Relaxed structures: Pm-3m YMg(100) on Pca21 ZrO2(110)

8 cells of YMg(100) on 3 of ZrO2(110), with [010] along [1-10]; the film is strained by +0.3% and −3.9% in the plane and +2.4% along its normal. The learned potential PET-MAD placed the film on the substrate, for up to three pairs of terminations. DFT then relaxed up to 6 Å on each side of the interface, with the rest of the substrate held and the rest of the film rigid, and the same atoms of each slab alone.

The interface (32 Mg, 120 O, 32 Y and 60 Zr atoms), relaxed in r2SCAN+rVV10:
244
Lattice="0 7.3101 0 -15.2562 0 0 0 0 46.08" pbc="T T F"
O -11.815 0.464 6.919
O -6.729 0.464 6.919
O -1.644 0.464 6.919
O -14.041 3.359 6.887
O -8.956 3.359 6.887
O -3.87 3.359 6.887
O -11.404 3.262 7.094
O -6.319 3.262 7.094
O -1.233 3.262 7.094
Zr -15.219 4.946 7.335
Zr -10.133 4.946 7.335
Zr -5.048 4.946 7.335
Zr -10.238 1.582 7.368
Zr -5.152 1.582 7.368
Zr -0.067 1.582 7.368
O -14.4 6.869 7.428
O -9.315 6.869 7.428
O -4.23 6.869 7.428
O -11.944 5.369 8.248
O -6.859 5.369 8.248
O -1.773 5.369 8.248
Zr -12.703 3.383 8.671
Zr -7.617 3.383 8.671
Zr -2.532 3.383 8.671
Zr -12.686 7.21 8.684
Zr -7.601 7.21 8.684
Zr -2.515 7.21 8.684
O -13.976 1.692 8.996
O -8.891 1.692 8.996
O -3.805 1.692 8.996
O -11.411 1.618 9.116
O -6.326 1.618 9.116
O -1.24 1.618 9.116
O -14.484 4.556 9.109
O -9.399 4.556 9.109
O -4.314 4.556 9.109
O -11.994 3.972 10.538
O -6.909 3.972 10.538
O -1.823 3.972 10.538
O -13.992 6.861 10.489
O -8.907 6.861 10.489
O -3.821 6.861 10.489
O -11.445 6.755 10.652
O -6.36 6.755 10.652
O -1.275 6.755 10.652
Zr -15.226 1.262 10.803
Zr -10.14 1.262 10.803
Zr -5.055 1.262 10.803
Zr -10.188 5.088 10.947
Zr -5.103 5.088 10.947
Zr -0.018 5.088 10.947
O -14.544 3.098 11.403
O -9.458 3.098 11.403
O -4.373 3.098 11.403
O -12.004 1.59 11.855
O -6.919 1.59 11.855
O -1.833 1.59 11.855
Zr -12.705 6.93 12.367
Zr -7.62 6.93 12.367
Zr -2.534 6.93 12.367
Zr -12.705 3.395 12.492
Zr -7.62 3.395 12.492
Zr -2.534 3.395 12.492
O -13.985 5.247 12.618
O -8.899 5.247 12.618
O -3.814 5.247 12.618
O -14.547 0.697 12.713
O -9.462 0.697 12.713
O -4.376 0.697 12.713
O -11.442 5.114 12.746
O -6.357 5.114 12.746
O -1.271 5.114 12.746
O -12.004 0.184 14.196
O -6.919 0.184 14.196
O -1.833 0.184 14.196
O -13.985 3.077 14.164
O -8.899 3.077 14.164
O -3.814 3.077 14.164
O -11.442 2.944 14.291
O -6.357 2.944 14.291
O -1.271 2.944 14.291
Zr -15.248 4.796 14.418
Zr -10.163 4.796 14.418
Zr -5.077 4.796 14.418
Zr -15.248 1.261 14.543
Zr -10.163 1.261 14.543
Zr -5.077 1.261 14.543
O -14.547 6.601 15.055
O -9.462 6.601 15.055
O -4.376 6.601 15.055
O -12.004 5.098 15.507
O -6.919 5.098 15.507
O -1.833 5.098 15.507
Zr -12.705 3.129 16.019
Zr -7.62 3.129 16.019
Zr -2.534 3.129 16.019
Zr -12.705 6.904 16.144
Zr -7.62 6.904 16.144
Zr -2.534 6.904 16.144
O -13.985 1.446 16.27
O -8.899 1.446 16.27
O -3.814 1.446 16.27
O -11.442 1.312 16.398
O -6.357 1.312 16.398
O -1.271 1.312 16.398
O -14.547 4.205 16.366
O -9.462 4.205 16.366
O -4.376 4.205 16.366
O -12.004 3.693 17.848
O -6.919 3.693 17.848
O -1.833 3.693 17.848
O -13.985 6.585 17.816
O -8.899 6.585 17.816
O -3.814 6.585 17.816
O -11.442 6.452 17.943
O -6.357 6.452 17.943
O -1.271 6.452 17.943
Zr -15.248 0.994 18.07
Zr -10.163 0.994 18.07
Zr -5.077 0.994 18.07
Zr -15.248 4.769 18.195
Zr -10.163 4.769 18.195
Zr -5.077 4.769 18.195
O -14.547 2.799 18.707
O -9.462 2.799 18.707
O -4.376 2.799 18.707
O -1.843 1.288 19.144
O -11.987 1.298 19.152
O -6.902 1.294 19.171
Zr -12.711 6.639 19.648
Zr -7.625 6.648 19.675
Zr -2.539 6.627 19.664
Zr -12.703 3.098 19.772
Zr -7.636 3.096 19.799
Zr -2.536 3.102 19.769
O -13.978 4.953 19.907
O -8.907 4.969 19.915
O -3.824 4.961 19.914
O -14.529 0.397 19.986
O -9.395 0.492 20.042
O -4.401 0.364 20.086
O -11.442 4.829 20.079
O -6.367 4.784 20.096
O -1.284 4.827 20.05
O -13.987 2.767 21.398
O -3.779 2.8 21.436
O -1.256 2.676 21.496
O -1.777 7.132 21.457
O -12 7.176 21.465
O -6.357 2.6 21.569
O -11.461 2.705 21.579
O -8.907 2.894 21.568
O -6.88 7.065 21.55
Zr -5.051 4.423 21.741
Zr -15.243 4.467 21.697
Zr -0.014 0.975 21.793
Zr -10.211 4.511 21.752
Zr -5.148 0.9 21.915
Zr -10.177 1.03 21.908
O -14.575 6.282 22.331
O -9.624 6.366 22.269
O -4.302 6.07 22.63
O -1.644 4.755 23.123
O -11.816 4.796 23.171
O -6.57 4.77 23.184
Zr -12.771 2.802 23.288
Zr -7.591 2.832 23.325
Zr -2.478 2.805 23.251
Zr -7.882 6.409 23.343
Zr -12.811 6.708 23.343
O -3.705 1.051 23.378
O -14.023 1.139 23.495
O -8.851 1.147 23.527
Zr -2.413 6.693 23.473
O -1.241 1.127 23.597
O -14.494 3.868 23.593
O -11.531 1.054 23.655
O -4.369 3.468 23.763
O -6.363 1.069 23.85
O -8.986 4.473 23.884
Y -4.87 5.078 25.069
Y -4.676 1.537 25.312
Y -10.99 4.748 25.34
Y -0.261 4.734 25.275
Y -0.065 1.135 25.432
Y -11.223 1.127 25.811
Y -7.849 0.971 25.903
Y -7.939 4.645 26.088
Mg -2.443 6.616 26.912
Mg -2.322 3.026 27.084
Mg -13.335 6.444 27.175
Mg -13.331 3.08 27.257
Mg -5.873 6.611 27.704
Mg -5.897 3.031 27.75
Mg -9.78 6.534 27.84
Mg -9.781 2.963 27.872
Y -0.199 1.136 29.227
Y -0.243 4.8 29.247
Y -3.924 1.125 29.407
Y -3.926 4.776 29.442
Y -11.777 1.1 29.5
Y -7.824 1.137 29.545
Y -11.733 4.772 29.519
Y -7.8 4.808 29.635
Mg -13.557 2.956 31.391
Mg -9.743 2.956 31.391
Mg -5.929 2.956 31.391
Mg -2.115 2.956 31.391
Mg -13.557 6.611 31.391
Mg -9.743 6.611 31.391
Mg -5.929 6.611 31.391
Mg -2.115 6.611 31.391
Y -11.65 1.128 33.338
Y -7.836 1.128 33.338
Y -4.022 1.128 33.338
Y -0.208 1.128 33.338
Y -11.65 4.783 33.338
Y -7.836 4.783 33.338
Y -4.022 4.783 33.338
Y -0.208 4.783 33.338
Mg -13.555 2.955 35.26
Mg -9.741 2.955 35.26
Mg -5.927 2.955 35.26
Mg -2.113 2.955 35.26
Mg -13.555 6.61 35.26
Mg -9.741 6.61 35.26
Mg -5.927 6.61 35.26
Mg -2.113 6.61 35.26
Y -11.652 1.128 37.212
Y -7.838 1.128 37.212
Y -4.024 1.128 37.212
Y -0.21 1.128 37.212
Y -11.652 4.783 37.212
Y -7.838 4.783 37.212
Y -4.024 4.783 37.212
Y -0.21 4.783 37.212
Mg -13.557 2.956 39.203
Mg -9.743 2.956 39.203
Mg -5.929 2.956 39.203
Mg -2.115 2.956 39.203
Mg -13.557 6.611 39.203
Mg -9.743 6.611 39.203
Mg -5.929 6.611 39.203
Mg -2.115 6.611 39.203

The strained slab of Pm-3m YMg(100) alone (32 Mg and 32 Y atoms), relaxed in r2SCAN+rVV10:
64
Lattice="0 7.3101 0 -15.2562 0 0 0 0 26.88" pbc="T T F"
Y -11.64 1.182 6.701
Y -7.828 1.182 6.701
Y -4.014 1.182 6.699
Y -0.198 1.182 6.699
Y -11.641 4.837 6.701
Y -7.827 4.837 6.7
Y -4.012 4.837 6.7
Y -0.198 4.837 6.701
Mg -13.548 3.008 8.547
Mg -9.734 3.01 8.548
Mg -5.92 3.009 8.545
Mg -2.105 3.008 8.546
Mg -13.548 6.665 8.547
Mg -9.734 6.663 8.548
Mg -5.92 6.664 8.545
Mg -2.105 6.665 8.546
Y -11.64 1.181 10.469
Y -7.825 1.181 10.468
Y -4.013 1.181 10.468
Y -0.198 1.181 10.469
Y -11.641 4.836 10.469
Y -7.826 4.836 10.468
Y -4.012 4.836 10.467
Y -0.199 4.836 10.468
Mg -13.547 3.008 12.409
Mg -9.733 3.008 12.409
Mg -5.919 3.008 12.409
Mg -2.105 3.008 12.409
Mg -13.547 6.663 12.409
Mg -9.733 6.663 12.409
Mg -5.919 6.663 12.409
Mg -2.105 6.663 12.409
Y -11.64 1.18 14.356
Y -7.826 1.18 14.356
Y -4.012 1.18 14.356
Y -0.198 1.18 14.356
Y -11.64 4.835 14.356
Y -7.826 4.835 14.356
Y -4.012 4.835 14.356
Y -0.198 4.835 14.356
Mg -13.545 3.008 16.277
Mg -9.731 3.008 16.277
Mg -5.917 3.008 16.277
Mg -2.103 3.008 16.277
Mg -13.545 6.663 16.277
Mg -9.731 6.663 16.277
Mg -5.917 6.663 16.277
Mg -2.103 6.663 16.277
Y -11.642 1.18 18.229
Y -7.828 1.18 18.229
Y -4.013 1.18 18.229
Y -0.2 1.18 18.229
Y -11.642 4.835 18.229
Y -7.828 4.835 18.229
Y -4.013 4.835 18.229
Y -0.2 4.835 18.229
Mg -13.547 3.008 20.221
Mg -9.733 3.008 20.221
Mg -5.919 3.008 20.221
Mg -2.105 3.008 20.221
Mg -13.547 6.663 20.221
Mg -9.733 6.663 20.221
Mg -5.919 6.663 20.221
Mg -2.105 6.663 20.221

The interface (32 Mg, 120 O, 32 Y and 60 Zr atoms), relaxed in r2SCAN+rVV10:
244
Lattice="0 7.3101 0 -15.2562 0 0 0 0 46.08" pbc="T T F"
O -12.434 5.507 6.509
O -7.349 5.507 6.509
O -2.263 5.507 6.509
Zr -12.903 3.627 7.276
Zr -7.817 3.627 7.276
Zr -2.732 3.627 7.276
O -11.403 1.583 7.379
O -6.318 1.583 7.379
O -1.233 1.583 7.379
O -13.885 1.667 7.397
O -8.799 1.667 7.397
O -3.714 1.667 7.397
Zr -12.634 7.285 7.441
Zr -7.548 7.285 7.441
Zr -2.463 7.285 7.441
O -14.683 4.38 7.54
O -9.598 4.38 7.54
O -4.513 4.38 7.54
O -14.012 6.842 8.897
O -8.927 6.842 8.897
O -3.842 6.842 8.897
Zr -15.24 1.344 9.015
Zr -10.154 1.344 9.015
Zr -5.069 1.344 9.015
O -12.092 4.057 8.98
O -7.006 4.057 8.98
O -1.921 4.057 8.98
O -11.436 6.774 9.073
O -6.351 6.774 9.073
O -1.265 6.774 9.073
Zr -15.248 5.056 9.335
Zr -10.163 5.056 9.335
Zr -5.078 5.056 9.335
O -14.591 3.089 9.858
O -9.506 3.089 9.858
O -4.421 3.089 9.858
O -12.044 1.618 10.224
O -6.958 1.618 10.224
O -1.873 1.618 10.224
Zr -12.736 6.98 10.812
Zr -7.651 6.98 10.812
Zr -2.566 6.98 10.812
Zr -12.722 3.383 10.941
Zr -7.636 3.383 10.941
Zr -2.551 3.383 10.941
O -13.982 5.254 11.049
O -8.896 5.254 11.049
O -3.811 5.254 11.049
O -14.555 0.701 11.118
O -9.469 0.701 11.118
O -4.384 0.701 11.118
O -11.444 5.104 11.164
O -6.359 5.104 11.164
O -1.274 5.104 11.164
O -12.004 0.184 12.613
O -6.919 0.184 12.613
O -1.833 0.184 12.613
O -13.985 3.077 12.58
O -8.899 3.077 12.58
O -3.814 3.077 12.58
O -11.442 2.944 12.708
O -6.357 2.944 12.708
O -1.271 2.944 12.708
Zr -15.248 4.796 12.835
Zr -10.163 4.796 12.835
Zr -5.077 4.796 12.835
Zr -15.248 1.261 12.96
Zr -10.163 1.261 12.96
Zr -5.077 1.261 12.96
O -14.547 6.601 13.472
O -9.462 6.601 13.472
O -4.376 6.601 13.472
O -12.004 5.098 13.924
O -6.919 5.098 13.924
O -1.833 5.098 13.924
Zr -12.705 3.129 14.436
Zr -7.62 3.129 14.436
Zr -2.534 3.129 14.436
Zr -12.705 6.904 14.561
Zr -7.62 6.904 14.561
Zr -2.534 6.904 14.561
O -13.985 1.446 14.687
O -8.899 1.446 14.687
O -3.814 1.446 14.687
O -11.442 1.312 14.815
O -6.357 1.312 14.815
O -1.271 1.312 14.815
O -14.547 4.205 14.782
O -9.462 4.205 14.782
O -4.376 4.205 14.782
O -13.985 6.585 16.232
O -8.899 6.585 16.232
O -3.814 6.585 16.232
O -12.004 3.693 16.265
O -6.919 3.693 16.265
O -1.833 3.693 16.265
O -11.442 6.452 16.36
O -6.357 6.452 16.36
O -1.271 6.452 16.36
Zr -15.248 0.994 16.487
Zr -10.163 0.994 16.487
Zr -5.077 0.994 16.487
Zr -15.248 4.769 16.612
Zr -10.163 4.769 16.612
Zr -5.077 4.769 16.612
O -14.547 2.799 17.124
O -9.462 2.799 17.124
O -4.376 2.799 17.124
O -12.004 1.297 17.576
O -6.919 1.297 17.576
O -1.833 1.297 17.576
Zr -12.705 6.637 18.088
Zr -7.62 6.637 18.088
Zr -2.534 6.637 18.088
Zr -12.705 3.102 18.213
Zr -7.62 3.102 18.213
Zr -2.534 3.102 18.213
O -13.985 4.954 18.34
O -8.899 4.954 18.34
O -3.814 4.954 18.34
O -14.547 0.403 18.434
O -9.462 0.403 18.434
O -4.376 0.403 18.434
O -11.442 4.821 18.467
O -6.357 4.821 18.467
O -1.271 4.821 18.467
O -13.969 2.779 19.876
O -8.902 2.765 19.869
O -3.794 2.779 19.861
O -12.013 7.162 19.943
O -6.912 7.2 19.916
O -1.803 7.171 19.916
O -6.353 2.651 19.979
O -1.26 2.678 19.987
O -11.453 2.681 20.09
Zr -15.247 4.492 20.108
Zr -5.104 4.508 20.105
Zr -0.001 0.987 20.248
Zr -10.12 4.485 20.16
Zr -10.164 0.941 20.271
Zr -5.105 0.976 20.254
O -14.517 6.309 20.757
O -9.455 6.306 20.773
O -4.37 6.286 20.785
O -6.964 4.814 21.158
O -1.73 4.807 21.342
O -11.806 4.839 21.609
Zr -2.588 2.857 21.727
Zr -12.722 2.807 21.797
Zr -7.585 2.874 21.777
Zr -12.796 6.613 21.917
Zr -7.611 6.628 21.891
Zr -2.561 6.666 21.872
O -8.895 1.148 21.983
O -3.823 1.137 21.957
O -14.01 1.161 21.997
O -4.466 3.797 21.981
O -14.469 3.918 22.024
O -6.352 1.069 22.123
O -1.309 1.112 22.076
O -9.43 3.855 22.06
O -11.465 0.926 22.202
O -14.077 6.212 23.524
O -6.273 6.156 23.497
O -6.987 3.572 23.588
Zr -0.307 4.476 23.642
O -8.918 6.228 23.584
O -3.801 6.169 23.562
O -1.36 6.282 23.596
O -12.186 3.228 23.747
O -2.3 3.602 23.666
Zr -10.437 4.41 23.741
Zr -5.013 0.572 23.754
Zr -0.111 0.643 23.76
Zr -10.085 0.65 23.771
Zr -5.012 4.447 23.805
O -11.391 6.259 24.275
O -15.192 2.587 24.351
O -9.58 2.555 24.464
O -4.832 2.487 24.566
Y -7.437 6.176 25.365
Y -7.047 2.53 25.49
Y -2.59 6.261 25.499
Y -2.735 2.567 25.574
Y -13.404 2.697 25.606
Y -13.346 6.26 25.623
Y -10.162 2.581 26.556
Y -10.418 6.237 26.558
Mg -4.88 4.564 27.334
Mg -4.89 0.568 27.376
Mg -0.441 0.715 27.4
Mg -0.447 4.497 27.422
Mg -8.191 0.673 28.065
Mg -12.343 0.83 28.149
Mg -8.178 4.47 28.052
Mg -12.33 4.378 28.154
Y -2.678 2.602 29.404
Y -2.627 6.264 29.584
Y -6.317 2.576 29.748
Y -14.283 2.602 29.817
Y -10.235 2.584 29.93
Y -10.272 6.247 29.929
Y -6.356 6.247 29.927
Y -14.176 6.26 29.865
Mg -12.181 0.768 31.74
Mg -8.367 0.768 31.74
Mg -4.553 0.768 31.74
Mg -0.739 0.768 31.74
Mg -12.181 4.423 31.74
Mg -8.367 4.423 31.74
Mg -4.553 4.423 31.74
Mg -0.739 4.423 31.74
Y -14.088 2.595 33.687
Y -10.274 2.595 33.687
Y -6.459 2.595 33.687
Y -2.646 2.595 33.687
Y -14.088 6.25 33.687
Y -10.274 6.25 33.687
Y -6.459 6.25 33.687
Y -2.646 6.25 33.687
Mg -12.179 0.767 35.609
Mg -8.365 0.767 35.609
Mg -4.551 0.767 35.609
Mg -0.737 0.767 35.609
Mg -12.179 4.422 35.609
Mg -8.365 4.422 35.609
Mg -4.551 4.422 35.609
Mg -0.737 4.422 35.609
Y -14.089 2.595 37.561
Y -10.275 2.595 37.561
Y -6.461 2.595 37.561
Y -2.647 2.595 37.561
Y -14.089 6.25 37.561
Y -10.275 6.25 37.561
Y -6.461 6.25 37.561
Y -2.647 6.25 37.561
Mg -12.18 0.768 39.553
Mg -8.366 0.768 39.553
Mg -4.552 0.768 39.553
Mg -0.738 0.768 39.553
Mg -12.18 4.423 39.553
Mg -8.366 4.423 39.553
Mg -4.552 4.423 39.553
Mg -0.738 4.423 39.553

The interface (32 Mg, 120 O, 32 Y and 60 Zr atoms), relaxed in r2SCAN+rVV10:
244
Lattice="0 7.3101 0 -15.2562 0 0 0 0 46.08" pbc="T T F"
O -12.434 5.507 6.67
O -7.349 5.507 6.67
O -2.263 5.507 6.67
Zr -12.903 3.627 7.437
Zr -7.817 3.627 7.437
Zr -2.732 3.627 7.437
O -11.403 1.583 7.54
O -6.318 1.583 7.54
O -1.233 1.583 7.54
O -13.885 1.667 7.558
O -8.799 1.667 7.558
O -3.714 1.667 7.558
Zr -12.634 7.285 7.601
Zr -7.548 7.285 7.601
Zr -2.463 7.285 7.601
O -14.683 4.38 7.7
O -9.598 4.38 7.7
O -4.513 4.38 7.7
O -12.092 4.057 9.14
O -7.006 4.057 9.14
O -1.921 4.057 9.14
O -14.012 6.842 9.057
O -8.927 6.842 9.057
O -3.842 6.842 9.057
Zr -15.24 1.344 9.175
Zr -10.154 1.344 9.175
Zr -5.069 1.344 9.175
O -11.436 6.774 9.233
O -6.351 6.774 9.233
O -1.265 6.774 9.233
Zr -15.248 5.056 9.496
Zr -10.163 5.056 9.496
Zr -5.078 5.056 9.496
O -14.591 3.089 10.019
O -9.506 3.089 10.019
O -4.421 3.089 10.019
O -12.044 1.618 10.384
O -6.958 1.618 10.384
O -1.873 1.618 10.384
Zr -12.736 6.98 10.972
Zr -7.651 6.98 10.972
Zr -2.566 6.98 10.972
Zr -12.722 3.383 11.101
Zr -7.636 3.383 11.101
Zr -2.551 3.383 11.101
O -13.982 5.254 11.209
O -8.896 5.254 11.209
O -3.811 5.254 11.209
O -14.555 0.701 11.279
O -9.469 0.701 11.279
O -4.384 0.701 11.279
O -11.444 5.104 11.325
O -6.359 5.104 11.325
O -1.274 5.104 11.325
O -13.985 3.077 12.741
O -8.899 3.077 12.741
O -3.814 3.077 12.741
O -12.004 0.184 12.774
O -6.919 0.184 12.774
O -1.833 0.184 12.774
O -11.442 2.944 12.869
O -6.357 2.944 12.869
O -1.271 2.944 12.869
Zr -15.248 4.796 12.995
Zr -10.163 4.796 12.995
Zr -5.077 4.796 12.995
Zr -15.248 1.261 13.12
Zr -10.163 1.261 13.12
Zr -5.077 1.261 13.12
O -14.547 6.601 13.632
O -9.462 6.601 13.632
O -4.376 6.601 13.632
O -12.004 5.098 14.084
O -6.919 5.098 14.084
O -1.833 5.098 14.084
Zr -12.705 3.129 14.596
Zr -7.62 3.129 14.596
Zr -2.534 3.129 14.596
Zr -12.705 6.904 14.721
Zr -7.62 6.904 14.721
Zr -2.534 6.904 14.721
O -13.985 1.446 14.848
O -8.899 1.446 14.848
O -3.814 1.446 14.848
O -14.547 4.205 14.943
O -9.462 4.205 14.943
O -4.376 4.205 14.943
O -11.442 1.312 14.976
O -6.357 1.312 14.976
O -1.271 1.312 14.976
O -12.004 3.693 16.426
O -6.919 3.693 16.426
O -1.833 3.693 16.426
O -13.985 6.585 16.393
O -8.899 6.585 16.393
O -3.814 6.585 16.393
O -11.442 6.452 16.521
O -6.357 6.452 16.521
O -1.271 6.452 16.521
Zr -15.248 0.994 16.647
Zr -10.163 0.994 16.647
Zr -5.077 0.994 16.647
Zr -15.248 4.769 16.772
Zr -10.163 4.769 16.772
Zr -5.077 4.769 16.772
O -14.547 2.799 17.284
O -9.462 2.799 17.284
O -4.376 2.799 17.284
O -12.004 1.297 17.736
O -6.919 1.297 17.736
O -1.833 1.297 17.736
Zr -12.705 6.637 18.249
Zr -7.62 6.637 18.249
Zr -2.534 6.637 18.249
Zr -12.705 3.102 18.373
Zr -7.62 3.102 18.373
Zr -2.534 3.102 18.373
O -13.985 4.954 18.5
O -8.899 4.954 18.5
O -3.814 4.954 18.5
O -14.547 0.403 18.595
O -9.462 0.403 18.595
O -4.376 0.403 18.595
O -11.442 4.821 18.628
O -6.357 4.821 18.628
O -1.271 4.821 18.628
O -13.984 2.777 20.02
O -8.896 2.789 20.046
O -3.808 2.787 20.037
O -11.965 7.153 20.04
O -11.427 2.635 20.143
O -6.913 7.177 20.099
O -1.857 7.179 20.103
O -6.359 2.709 20.184
O -1.278 2.678 20.238
Zr -15.237 4.48 20.297
Zr -10.166 4.504 20.288
Zr -5.036 4.513 20.28
Zr -10.162 0.942 20.414
Zr -0.055 0.944 20.401
Zr -5.057 0.982 20.415
O -14.543 6.304 20.878
O -9.419 6.293 20.913
O -4.364 6.341 20.929
O -11.936 4.781 21.434
O -1.678 4.844 21.559
O -6.703 4.83 21.689
Zr -12.655 2.797 21.861
Zr -7.681 2.85 21.904
Zr -2.501 2.873 22.022
Zr -12.764 6.588 21.971
O -13.998 1.176 22.1
Zr -7.652 6.674 22.078
O -11.48 0.951 22.186
O -8.939 1.171 22.196
O -3.804 1.174 22.16
O -14.376 3.938 22.243
O -9.453 3.903 22.242
O -4.219 4.046 22.186
Zr -2.591 6.586 22.194
O -1.288 0.983 22.335
O -6.384 1.105 22.262
O -14.034 6.329 23.64
O -11.721 3.064 23.691
Zr -5.462 4.504 23.732
O -11.583 6.214 23.745
O -9.05 6.265 23.656
O -1.709 3.321 23.803
O -7.216 3.359 23.816
O -4.008 6.332 23.782
Zr -10.324 0.58 23.907
Zr -15.182 0.691 23.883
Zr -5.113 0.747 23.859
Zr -0.04 4.557 23.938
O -6.56 6.445 23.892
Zr -10.365 4.615 23.95
O -1.292 6.276 23.953
O -4.673 2.68 24.323
O -14.658 2.552 24.742
O -9.034 1.102 25.41
Mg -12.707 2.747 25.426
Mg -12.774 6.338 25.447
Mg -7.943 6.479 25.437
Mg -8.005 2.853 25.619
Mg -1.429 2.684 25.784
Mg -1.433 6.408 26.004
Mg -4.656 2.791 26.27
Mg -4.497 6.219 26.256
Y -10.334 0.946 27.268
Y -10.42 4.623 27.558
Y -14.366 0.904 27.714
Y -14.389 4.634 27.742
Y -6.526 0.889 28.045
Y -6.642 4.597 28.036
Y -2.793 0.91 28.179
Y -2.74 4.518 28.248
Mg -12.325 2.736 29.649
Mg -8.648 2.702 29.721
Mg -12.307 6.436 29.658
Mg -8.654 6.459 29.76
Mg -0.763 2.708 29.9
Mg -4.745 2.751 29.949
Mg -4.719 6.375 29.941
Mg -0.801 6.431 29.896
Y -14.242 0.918 31.769
Y -10.428 0.918 31.769
Y -6.614 0.918 31.769
Y -2.8 0.918 31.769
Y -14.242 4.573 31.769
Y -10.428 4.573 31.769
Y -6.614 4.573 31.769
Y -2.8 4.573 31.769
Mg -12.335 2.746 33.716
Mg -8.521 2.746 33.716
Mg -4.707 2.746 33.716
Mg -0.892 2.746 33.716
Mg -12.335 6.401 33.716
Mg -8.521 6.401 33.716
Mg -4.707 6.401 33.716
Mg -0.892 6.401 33.716
Y -14.245 0.921 35.649
Y -10.431 0.921 35.649
Y -6.617 0.921 35.649
Y -2.803 0.921 35.649
Y -14.245 4.576 35.649
Y -10.431 4.576 35.649
Y -6.617 4.576 35.649
Y -2.803 4.576 35.649
Mg -12.335 2.749 37.589
Mg -8.521 2.749 37.589
Mg -4.707 2.749 37.589
Mg -0.893 2.749 37.589
Mg -12.335 6.404 37.589
Mg -8.521 6.404 37.589
Mg -4.707 6.404 37.589
Mg -0.893 6.404 37.589
Y -14.244 0.921 39.467
Y -10.43 0.921 39.467
Y -6.616 0.921 39.467
Y -2.802 0.921 39.467
Y -14.244 4.576 39.467
Y -10.43 4.576 39.467
Y -6.616 4.576 39.467
Y -2.802 4.576 39.467

The strained slab of Pm-3m YMg(100) alone (32 Mg and 32 Y atoms), relaxed in r2SCAN+rVV10:
64
Lattice="0 7.3101 0 -15.2562 0 0 0 0 26.88" pbc="T T F"
Mg -12.28 2.792 6.609
Mg -8.466 2.792 6.61
Mg -4.652 2.792 6.61
Mg -0.838 2.792 6.609
Mg -12.28 6.447 6.61
Mg -8.466 6.447 6.61
Mg -4.652 6.447 6.61
Mg -0.838 6.447 6.61
Y -14.187 0.964 8.661
Y -10.373 0.964 8.661
Y -6.559 0.964 8.661
Y -2.745 0.964 8.661
Y -14.187 4.619 8.661
Y -10.373 4.619 8.661
Y -6.559 4.619 8.661
Y -2.745 4.619 8.661
Mg -12.28 2.792 10.598
Mg -8.466 2.792 10.598
Mg -4.652 2.792 10.598
Mg -0.838 2.792 10.598
Mg -12.28 6.447 10.598
Mg -8.466 6.447 10.598
Mg -4.652 6.447 10.598
Mg -0.838 6.447 10.598
Y -14.187 0.964 12.524
Y -10.373 0.964 12.524
Y -6.559 0.964 12.524
Y -2.745 0.964 12.524
Y -14.187 4.619 12.524
Y -10.373 4.619 12.524
Y -6.559 4.619 12.524
Y -2.745 4.619 12.524
Mg -12.28 2.792 14.471
Mg -8.466 2.792 14.471
Mg -4.652 2.792 14.471
Mg -0.838 2.792 14.471
Mg -12.28 6.447 14.471
Mg -8.466 6.447 14.471
Mg -4.652 6.447 14.471
Mg -0.838 6.447 14.471
Y -14.191 0.967 16.404
Y -10.377 0.967 16.404
Y -6.562 0.967 16.404
Y -2.748 0.967 16.404
Y -14.191 4.622 16.404
Y -10.377 4.622 16.404
Y -6.562 4.622 16.404
Y -2.748 4.622 16.404
Mg -12.28 2.795 18.344
Mg -8.466 2.795 18.344
Mg -4.652 2.795 18.344
Mg -0.838 2.795 18.344
Mg -12.28 6.45 18.344
Mg -8.466 6.45 18.344
Mg -4.652 6.45 18.344
Mg -0.838 6.45 18.344
Y -14.189 0.967 20.222
Y -10.375 0.967 20.222
Y -6.561 0.967 20.222
Y -2.747 0.967 20.222
Y -14.189 4.622 20.222
Y -10.375 4.622 20.222
Y -6.561 4.622 20.222
Y -2.747 4.622 20.222
